Relaxed structures: Pnma LaRhO3(001) on R-3m Ba3V2O8(01-12)

1 cell of LaRhO3(001) on 1 of Ba3V2O8(01-12), with [100] along [2-1-10]; the film is strained by +0.5% and −0.6% in the plane and +0.0% along its normal. The learned potential PET-MAD placed the film on the substrate, for up to three pairs of terminations. DFT then relaxed up to 6 Å on each side of the interface, with the rest of the substrate held and the rest of the film rigid, and the same atoms of each slab alone.

The interface (12 Ba, 16 La, 80 O, 16 Rh and 8 V atoms), relaxed in r2SCAN+rVV10:
132
Lattice="5.7508 0 0 0 7.8337 0 0 0 53.76" pbc="T T F"
O 5.738 6.183 6.79
Ba 2.868 5.485 7.359
O 5.718 1.034 7.599
V 5.741 7.279 8.081
O 1.462 3.849 8.89
O 4.288 3.852 8.895
O 1.448 7.022 9.028
O 4.303 7.007 9.05
Ba 2.883 1.533 9.12
V 0 3.64 9.767
O 0.001 2.114 10.526
Ba 2.877 5.387 10.875
O 0 4.824 11.014
O 2.874 0.279 11.446
Ba 0.001 7.557 11.604
O 2.877 3.012 11.943
V 2.875 1.482 12.669
O 1.476 5.928 13.363
O 4.274 5.928 13.363
Ba 0 3.612 13.505
O 1.476 1.297 13.648
O 4.274 1.297 13.648
V 2.875 5.742 14.342
O 2.875 4.199 15.064
Ba 0 7.494 15.355
O 2.875 6.955 15.558
O 0 2.38 15.964
Ba 2.875 1.841 16.167
O 0 5.136 16.458
V 0 3.593 17.18
O 1.399 0.205 17.874
O 4.352 0.205 17.874
Ba 2.875 5.723 18.016
O 1.399 3.407 18.159
O 4.352 3.407 18.159
V 0 0.019 18.853
O 0.041 6.295 19.518
Ba 2.866 1.751 19.904
O 5.738 1.206 20.107
O 2.884 4.443 20.445
Ba 0.011 3.95 20.637
O 3.083 7.193 20.844
V 2.938 5.689 21.629
O 1.612 2 22.497
O 4.351 5.424 22.534
O 1.465 5.593 22.49
Ba 5.644 7.758 22.519
O 4.28 2.438 22.717
V 2.926 1.861 23.584
O 3.297 0.258 23.98
Ba 0.25 4.022 24.169
O 2.372 2.657 25.07
O 5.037 2.333 25.811
O 4.979 5.803 25.791
O 0.876 0.126 26.151
La 4.114 0.175 26.412
Rh 1.029 2.058 26.765
La 3.619 4.058 26.82
Rh 0.921 6.119 26.849
O 1.227 4.063 27.263
O 2.835 1.653 27.82
O 2.823 6.401 27.802
O 5.735 1.617 28.429
O 0.036 6.159 28.617
O 4.132 3.957 29.025
La 1.502 0.074 29.415
Rh 4.014 1.977 29.491
Rh 3.998 5.953 29.498
La 0.788 3.94 29.616
O 3.877 0.046 30.058
O 2.299 2.355 30.59
O 2.298 5.533 30.601
O 5.147 2.368 31.19
O 5.156 5.52 31.185
O 0.979 0.03 31.719
La 3.645 3.946 32.178
La 4.354 0.029 32.347
Rh 1.123 1.99 32.262
Rh 1.125 5.905 32.262
O 1.269 3.947 32.806
O 2.845 1.606 33.338
O 2.853 6.283 33.333
O 5.717 1.601 33.94
O 5.729 6.284 33.948
O 4.145 3.947 34.476
La 1.479 0.03 34.934
Rh 4 1.987 35.019
Rh 3.999 5.907 35.018
La 0.77 3.946 35.103
O 3.854 0.03 35.563
O 2.273 2.367 36.09
O 2.279 5.522 36.094
O 5.147 2.368 36.703
O 5.156 5.52 36.698
O 0.979 0.03 37.231
La 3.645 3.946 37.691
Rh 1.123 1.99 37.775
Rh 1.125 5.905 37.775
La 4.354 0.029 37.86
O 1.269 3.947 38.319
O 2.853 6.283 38.846
O 2.845 1.606 38.851
O 5.717 1.601 39.453
O 5.729 6.284 39.461
O 4.145 3.947 39.989
La 1.479 0.03 40.447
Rh 4 1.987 40.532
Rh 3.999 5.907 40.531
La 0.77 3.946 40.616
O 3.854 0.03 41.076
O 2.273 2.367 41.603
O 2.279 5.522 41.607
O 5.142 2.38 42.211
O 5.149 5.508 42.208
O 0.981 0.031 42.728
Rh 1.112 1.99 43.3
La 3.692 3.946 43.251
Rh 1.115 5.905 43.3
La 4.408 0.03 43.381
O 1.309 3.948 43.858
O 2.844 1.593 44.24
O 2.869 6.268 44.222
O 5.695 1.631 44.977
O 5.702 6.269 44.979
O 4.217 3.951 45.726
Rh 3.821 1.97 45.925
Rh 3.82 5.933 45.927
La 1.423 0.038 46.114
La 0.935 3.955 46.149
O 3.878 0.034 46.436
O 2.123 2.154 46.94
O 2.124 5.757 46.942

The strained slab of Pnma LaRhO3(001) alone (16 La, 48 O and 16 Rh atoms), relaxed in r2SCAN+rVV10:
80
Lattice="5.7508 0 0 0 7.8337 0 0 0 34.56" pbc="T T F"
O 4.953 2.21 6.743
O 4.962 5.825 6.731
O 0.967 0.088 7.241
La 3.795 4.019 7.53
La 4.26 0.096 7.566
Rh 0.904 2.024 7.782
Rh 0.913 5.989 7.764
O 1.329 4 7.936
O 2.782 1.68 8.733
O 2.805 6.299 8.723
O 5.698 1.597 9.443
O 5.75 6.245 9.48
O 4.185 3.959 9.827
La 1.528 0.043 10.306
Rh 3.983 2.005 10.387
La 0.831 3.953 10.431
Rh 3.993 5.919 10.384
O 3.862 0.044 10.944
O 2.283 2.392 11.478
O 2.291 5.513 11.475
O 5.16 2.372 12.075
O 5.168 5.523 12.07
O 0.991 0.034 12.604
Rh 1.135 1.993 13.147
La 3.658 3.95 13.063
Rh 1.138 5.909 13.147
La 4.366 0.033 13.232
O 1.282 3.951 13.691
O 2.857 1.61 14.223
O 2.865 6.287 14.218
O 5.73 1.605 14.825
O 5.742 6.287 14.833
O 4.157 3.951 15.361
La 1.491 0.034 15.819
Rh 4.013 1.991 15.904
Rh 4.012 5.911 15.903
La 0.782 3.95 15.988
O 3.866 0.034 16.448
O 2.285 2.37 16.975
O 2.291 5.526 16.979
O 5.16 2.372 17.588
O 5.168 5.523 17.583
O 0.991 0.034 18.116
La 3.658 3.95 18.576
La 4.366 0.033 18.745
Rh 1.135 1.993 18.66
Rh 1.138 5.909 18.66
O 1.282 3.951 19.204
O 2.857 1.61 19.736
O 2.865 6.287 19.731
O 5.73 1.605 20.338
O 5.742 6.287 20.346
O 4.157 3.951 20.873
La 1.491 0.034 21.332
Rh 4.013 1.991 21.417
Rh 4.012 5.911 21.416
La 0.782 3.95 21.501
O 3.866 0.034 21.961
O 2.285 2.37 22.488
O 2.291 5.526 22.492
O 5.154 2.384 23.096
O 5.162 5.511 23.093
O 0.993 0.035 23.613
La 3.704 3.949 24.136
Rh 1.125 1.994 24.185
Rh 1.127 5.909 24.185
La 4.42 0.034 24.266
O 1.321 3.951 24.743
O 2.856 1.596 25.125
O 2.881 6.271 25.107
O 5.707 1.635 25.862
O 5.714 6.272 25.864
O 4.23 3.955 26.611
Rh 3.833 1.974 26.81
Rh 3.832 5.936 26.812
La 1.436 0.042 26.999
La 0.948 3.959 27.034
O 3.89 0.037 27.32
O 2.135 2.158 27.825
O 2.137 5.761 27.827
